Relaxed structures from a DFT study of Tl on Al's site at the intrinsic stacking fault on (111) in AlP (F-43m)

They can include metastable forms, forms that only their symmetry keeps from distorting, and reference structures, such as a clean host or a free molecule. Many lattices were held, and may come from another functional. Learned potentials proposed many of the starting structures, and made any amorphous part.

A periodic cell with the fault and a point defect at one site (95 Al, 96 P and 1 Tl atoms), relaxed in r2SCAN:
192
Lattice="11.6084 -6.7021 0 0 13.4042 0 0 0 25.2968" pbc="T T T"
P 9.674 -3.351 2.36
P 5.803 -3.35 2.358
P 3.869 0.001 2.359
P 7.739 0.001 2.361
P 1.934 3.352 2.359
P 5.805 3.353 2.359
P 9.673 3.352 2.359
P -0.001 6.701 2.359
P 3.869 6.703 2.361
P 7.739 6.702 2.36
P 1.935 10.054 2.359
P 0 0 2.55
Al 7.738 -4.467 3.148
Al 5.804 -1.116 3.15
Al 3.871 2.235 3.148
Al 0 8.936 3.148
Al 1.958 -1.13 3.19
Al 9.673 -1.116 3.151
Al 7.738 2.234 3.15
Al 0 2.261 3.19
Al 1.935 5.586 3.15
Al 5.804 5.586 3.151
Al 9.651 5.572 3.19
Al 3.87 8.937 3.15
P 7.74 -4.468 5.519
P 5.806 -1.118 5.521
P 9.674 -1.114 5.521
P 3.869 2.235 5.519
P 7.737 2.235 5.521
P 1.934 5.588 5.521
P 5.803 5.584 5.521
P 0 8.937 5.519
P 3.871 8.936 5.521
P 1.949 -1.124 5.553
P 0 2.251 5.553
P 9.66 5.578 5.553
Al 9.671 -5.583 6.317
Al 3.881 -2.24 6.326
Al 7.741 -2.233 6.308
Al 1.938 1.119 6.316
Al 5.803 1.116 6.308
Al 9.673 1.119 6.308
Al 0 4.482 6.326
Al 3.868 4.469 6.308
Al 7.728 4.462 6.326
Al 1.936 7.821 6.308
Al 5.805 7.818 6.308
Al 0 11.168 6.316
P 9.672 -5.584 8.684
P 3.875 -2.237 8.691
P 7.74 -2.234 8.677
P 1.936 1.118 8.684
P 5.804 1.117 8.678
P 9.673 1.119 8.678
P 0 4.475 8.691
P 3.868 4.468 8.678
P 7.733 4.465 8.691
P 1.935 7.821 8.678
P 5.805 7.819 8.677
P 0 11.169 8.684
Al 5.81 -3.353 9.478
Al 9.673 -3.349 9.475
Al 0 0.001 9.474
Al 3.871 0 9.475
Al 7.739 0.001 9.471
Al 5.799 3.349 9.478
Al 1.935 3.353 9.475
Al 9.673 3.351 9.476
Al 0 6.709 9.478
Al 3.87 6.703 9.471
Al 7.738 6.702 9.475
Al 1.936 10.053 9.475
P 9.673 -3.351 11.85
P 0 0 11.849
P 3.87 0.001 11.85
P 7.739 0.001 11.847
P 1.935 3.351 11.85
P 9.674 3.351 11.85
P 3.869 6.703 11.847
P 7.739 6.703 11.85
P 1.934 10.053 11.85
P 5.806 -3.352 11.852
P 5.802 3.35 11.852
P 0 6.705 11.852
Al 9.674 -5.585 12.642
Al 3.87 -2.234 12.638
Al 7.74 -2.233 12.643
Al 1.935 1.117 12.642
Al 5.805 1.116 12.643
Al 9.672 1.118 12.643
Al 0 4.468 12.638
Al 3.869 4.47 12.643
Al 7.739 4.469 12.638
Al 1.936 7.82 12.643
Al 5.804 7.819 12.642
Al 0 11.171 12.642
P 9.674 -5.585 15.017
P 3.867 -2.232 15.012
P 7.739 -2.233 15.017
P 1.934 1.118 15.017
P 5.805 1.117 15.018
P 9.673 1.117 15.018
P 0 4.466 15.012
P 3.869 4.47 15.018
P 7.741 4.47 15.012
P 1.935 7.82 15.018
P 5.804 7.82 15.017
P 0 11.171 15.017
Al 9.674 -3.35 15.802
Al 5.801 -3.348 15.797
Al 0 0.001 15.804
Al 3.869 0 15.802
Al 7.739 0.001 15.806
Al 1.934 3.352 15.802
Al 5.808 3.354 15.798
Al 9.673 3.352 15.802
Al 0 6.699 15.798
Al 3.869 6.703 15.805
Al 7.739 6.703 15.802
Al 1.935 10.054 15.802
P 9.673 -3.352 18.17
P 5.795 -3.345 18.163
P 0 0.001 18.174
P 3.868 0.002 18.17
P 7.739 0.001 18.175
P 1.935 3.351 18.17
P 5.813 3.357 18.164
P 9.675 3.352 18.17
P -0.001 6.693 18.164
P 3.869 6.703 18.174
P 7.74 6.704 18.17
P 1.933 10.054 18.17
Al 7.729 -4.462 18.945
Al 3.879 2.241 18.945
Al 0 8.925 18.945
Al 1.935 -1.116 18.961
Al 5.802 -1.114 18.96
Al 9.673 -1.119 18.96
Al 0 2.235 18.961
Al 7.741 2.236 18.96
Al 1.935 5.583 18.96
Al 5.806 5.588 18.96
Al 9.673 5.586 18.961
Al 3.866 8.938 18.96
P 7.719 -4.456 21.307
P 1.934 -1.115 21.332
P 5.8 -1.112 21.33
P 9.672 -1.121 21.33
P 0 2.234 21.332
P 3.889 2.247 21.307
P 7.743 2.237 21.331
P 1.935 5.581 21.331
P 5.808 5.59 21.33
P 9.674 5.586 21.332
P -0.001 8.914 21.307
P 3.864 8.939 21.33
Al 9.65 -5.571 22.086
Al 3.868 -2.232 22.122
Al 7.733 -2.23 22.118
Al 1.958 1.131 22.087
Al 5.809 1.121 22.118
Al 9.673 1.111 22.118
Al -0.001 4.467 22.122
Al 3.874 4.472 22.118
Al 7.74 4.47 22.122
Al 1.934 7.814 22.118
Al 5.798 7.823 22.118
Al 0 11.144 22.087
P 9.524 -5.498 24.431
P 2.085 1.205 24.433
P 0 10.998 24.433
P 3.863 -2.23 24.494
P 7.718 -2.217 24.49
P 5.83 1.128 24.49
P 9.67 1.091 24.49
P 0 4.462 24.494
P 3.89 4.486 24.49
P 7.744 4.472 24.494
P 1.939 7.793 24.49
P 5.78 7.83 24.489
Al 5.797 -3.346 25.284
Al 9.65 -3.315 25.284
Tl 0 0.001 25.289
Al 3.912 0.003 25.284
Al 7.739 0.001 25.286
Al 9.654 3.314 25.284
Al 1.958 3.388 25.284
Al 5.811 3.356 25.284
Al 0 6.695 25.284
Al 3.87 6.703 25.286
Al 7.697 6.705 25.284
Al 1.954 10.016 25.284
